Relaxed structures from a DFT study of SiH4 adsorbed on amorphous Si3N4 with 4.3 F and 4.3 NH per nm²

They can include metastable forms and reference structures, such as a clean host or a free molecule. Learned potentials proposed many of the starting structures, and made any amorphous part.

A slab (F5H22N41Si32), relaxed in r2SCAN+rVV10 with the first 39 atoms held:
100
Lattice="10.7284 0 0 0.5929 10.8538 0 0 0 26" pbc="T T F"
H 2.188 4.547 5
H 5.754 2.33 5.18
H 10.494 4.261 5.169
H 3.997 7.335 5.398
H 6.981 8.052 5.417
H 3.483 2.948 5.589
H 6.258 10.457 5.727
H 5.228 4.859 5.786
Si 1.007 4.577 5.898
H 1.956 8.568 6.009
H 10.335 1.802 6.179
N 3.734 6.919 6.282
Si 5.192 1.868 6.478
N 3.711 2.662 6.536
N 8.811 6.255 6.483
H 2.967 10.382 6.474
N 5.474 0.144 6.553
H 8.732 0.884 6.606
H 11.187 8.916 6.608
N 0.959 6.191 6.706
Si 7.428 7.49 6.714
N 8.138 0.096 6.828
Si 4.791 5.75 6.882
Si 2.231 7.385 6.867
N 10.335 8.554 7.019
N 1.193 3.546 7.276
Si 10.277 6.88 7.401
N 3.258 10.443 7.433
Si 10.619 2.415 7.501
N 6.178 6.616 7.522
Si 6.697 0.455 7.707
N 6.376 2.136 7.84
Si 2.889 3.427 7.774
Si 9.291 9.658 7.783
Si 8.696 4.95 7.914
N 7.897 8.588 7.904
N 9.094 3.269 7.985
N 3.942 4.813 8.137
N 2.371 7.853 8.543
Si 2.266 0.8 8.616
N 0.542 1.138 8.56
Si 3.482 9.263 8.637
Si 7.495 3.033 8.816
N 9.794 5.959 8.792
N 7.269 4.739 8.883
N 3.085 2.27 9.003
N 4.98 8.644 9.031
Si 6.64 8.917 9.038
Si 6.42 6.198 9.21
N 7.106 10.531 9.347
N 9.646 10.51 9.315
Si 3.924 5.096 9.827
N 3.423 10.567 9.809
Si 10.527 0.254 9.895
Si 1.954 7.072 10.11
N 7.059 7.578 10.069
N 5.006 6.295 10.232
N 2.296 5.341 10.283
N 7.786 2.449 10.419
Si 10.016 5.752 10.46
Si 8.427 10.327 10.518
Si 3.657 2.458 10.633
N 4.648 3.803 10.639
Si 4.685 7.945 10.636
N 0.959 9.679 10.625
N 11.094 7.056 10.744
N 10.496 4.11 10.829
N 3.024 7.998 11.146
N 4.747 1.269 11.219
Si 9.423 2.743 11.233
N 10.482 1.359 11.255
Si 1.428 4.244 11.345
Si 4.372 10.708 11.265
Si 10.634 8.567 11.444
N 8.951 8.858 11.38
Si 6.464 1.75 11.486
N 8.705 6.021 11.536
Si 7.918 7.509 11.508
N 2.209 2.711 11.57
H 4.984 4.093 11.552
N 5.272 9.273 11.617
N 7.378 0.385 11.889
Si 2.128 9.362 11.867
Si 1.272 1.399 12.212
H 8.634 5.404 12.334
N 2.929 10.843 12.315
H 5.486 9.119 12.595
F 6.308 2.778 12.692
F 8.976 3.045 12.731
F 1.396 4.939 12.783
F 7.031 7.557 12.84
H 7.988 10.763 12.778
N 0.857 8.786 12.883
H 4.501 5.673 13.121
H 0.955 8.104 13.622
F 0.799 1.781 13.671
H 4.198 7.81 14.193
Si 4.287 6.345 14.426
H 3.023 5.875 15.034
H 5.43 6.063 15.324

A slab (F5H22N41Si32), relaxed in r2SCAN+rVV10 with the first 39 atoms held:
100
Lattice="10.7284 0 0 0.5929 10.8538 0 0 0 26" pbc="T T F"
H 2.188 4.547 5
H 5.754 2.33 5.18
H 10.494 4.261 5.169
H 3.997 7.335 5.398
H 6.981 8.052 5.417
H 3.483 2.948 5.589
H 6.258 10.457 5.727
H 5.228 4.859 5.786
Si 1.007 4.577 5.898
H 1.956 8.568 6.009
H 10.335 1.802 6.179
N 3.734 6.919 6.282
Si 5.192 1.868 6.478
N 3.711 2.662 6.536
N 8.811 6.255 6.483
H 2.967 10.382 6.474
N 5.474 0.144 6.553
H 8.732 0.884 6.606
H 11.187 8.916 6.608
N 0.959 6.191 6.706
Si 7.428 7.49 6.714
N 8.138 0.096 6.828
Si 4.791 5.75 6.882
Si 2.231 7.385 6.867
N 10.335 8.554 7.019
N 1.193 3.546 7.276
Si 10.277 6.88 7.401
N 3.258 10.443 7.433
Si 10.619 2.415 7.501
N 6.178 6.616 7.522
Si 6.697 0.455 7.707
N 6.376 2.136 7.84
Si 2.889 3.427 7.774
Si 9.291 9.658 7.783
Si 8.696 4.95 7.914
N 7.897 8.588 7.904
N 9.094 3.269 7.985
N 3.942 4.813 8.137
N 2.371 7.853 8.543
Si 2.267 0.8 8.617
N 0.543 1.139 8.561
Si 3.482 9.263 8.638
Si 7.495 3.033 8.816
N 9.794 5.959 8.792
N 7.269 4.74 8.883
N 3.087 2.269 9.001
N 4.98 8.643 9.032
Si 6.64 8.917 9.038
Si 6.419 6.199 9.211
N 7.106 10.532 9.348
N 9.645 10.512 9.314
Si 3.924 5.095 9.826
N 3.424 10.566 9.81
Si 10.526 0.256 9.894
Si 1.955 7.072 10.111
N 7.056 7.579 10.07
N 5.006 6.294 10.233
N 2.297 5.341 10.283
N 7.785 2.451 10.42
Si 10.016 5.753 10.461
Si 8.427 10.328 10.518
Si 3.658 2.457 10.63
N 4.651 3.801 10.634
Si 4.687 7.943 10.638
N 0.959 9.679 10.623
N 11.095 7.056 10.745
N 10.495 4.111 10.833
N 3.025 7.998 11.147
N 4.747 1.269 11.221
Si 9.423 2.744 11.235
N 10.48 1.359 11.256
Si 1.429 4.244 11.343
Si 4.372 10.708 11.267
Si 10.635 8.568 11.443
N 8.952 8.859 11.378
Si 6.463 1.751 11.486
H 4.975 4.099 11.549
N 8.705 6.024 11.537
Si 7.917 7.511 11.509
N 2.208 2.71 11.564
N 5.269 9.273 11.62
N 7.377 0.386 11.889
Si 2.127 9.363 11.864
Si 1.272 1.4 12.211
H 8.632 5.407 12.335
N 2.927 10.844 12.315
H 5.512 9.123 12.591
F 6.309 2.778 12.694
F 8.975 3.043 12.733
F 1.407 4.935 12.785
F 7.032 7.563 12.84
H 8 10.771 12.781
N 0.857 8.787 12.882
H 4.501 5.567 13.068
H 0.959 8.101 13.616
F 0.801 1.787 13.669
H 3.704 3.639 14.295
Si 4.231 5.016 14.423
H 3.242 5.89 15.096
H 5.5 5.01 15.187
